Relaxed crystal structures

KAg6BiO8 (Pm-3), relaxed in r2SCAN:
{"group": "Pm-3", "cell": {"a": 6.061}, "sites": [["K", "1a", 0, 0, 0], ["Ag", "6f", 0.2499, 0, 0.5], ["Bi", "1b", 0.5, 0.5, 0.5], ["O", "8i", 0.2623, 0.2623, 0.2623]]}

Ag7BiO8 (Fm-3m), relaxed in r2SCAN:
{"group": "Fm-3m", "cell": {"a": 9.423}, "sites": [["Bi", "4a", 0, 0, 0], ["Ag", "4b", 0.5, 0.5, 0.5], ["Ag", "24d", 0, 0.25, 0.25], ["O", "8c", 0.25, 0.25, 0.25], ["O", "24e", 0.2288, 0, 0]]}

AgO (Pm-3m), relaxed in r2SCAN:
{"group": "Pm-3m", "cell": {"a": 4.291}, "sites": [["Ag", "3c", 0, 0.5, 0.5], ["O", "3d", 0.5, 0, 0]]}

AgO (F-43m), relaxed in r2SCAN:
{"group": "F-43m", "cell": {"a": 5.011}, "sites": [["Ag", "4a", 0, 0, 0], ["O", "4c", 0.25, 0.25, 0.25]]}

KAg3O4 (Pm-3n), relaxed in r2SCAN:
{"group": "Pm-3n", "cell": {"a": 5.983}, "sites": [["K", "2a", 0, 0, 0], ["Ag", "6c", 0.25, 0, 0.5], ["O", "8e", 0.25, 0.25, 0.25]]}

AgO (I41/acd), relaxed in r2SCAN:
{"group": "I4_1/acd", "origin": 2, "cell": {"a": 7.011, "c": 8.493}, "sites": [["Ag", "16c", 0, 0, 0], ["O", "16e", 0.0724, 0, 0.25]]}

Ag6BiO8 (Fm-3m), relaxed in r2SCAN:
{"group": "Fm-3m", "cell": {"a": 10.043}, "sites": [["Bi", "4a", 0, 0, 0], ["Ag", "24d", 0, 0.25, 0.25], ["O", "32f", 0.1421, 0.1421, 0.1421]]}
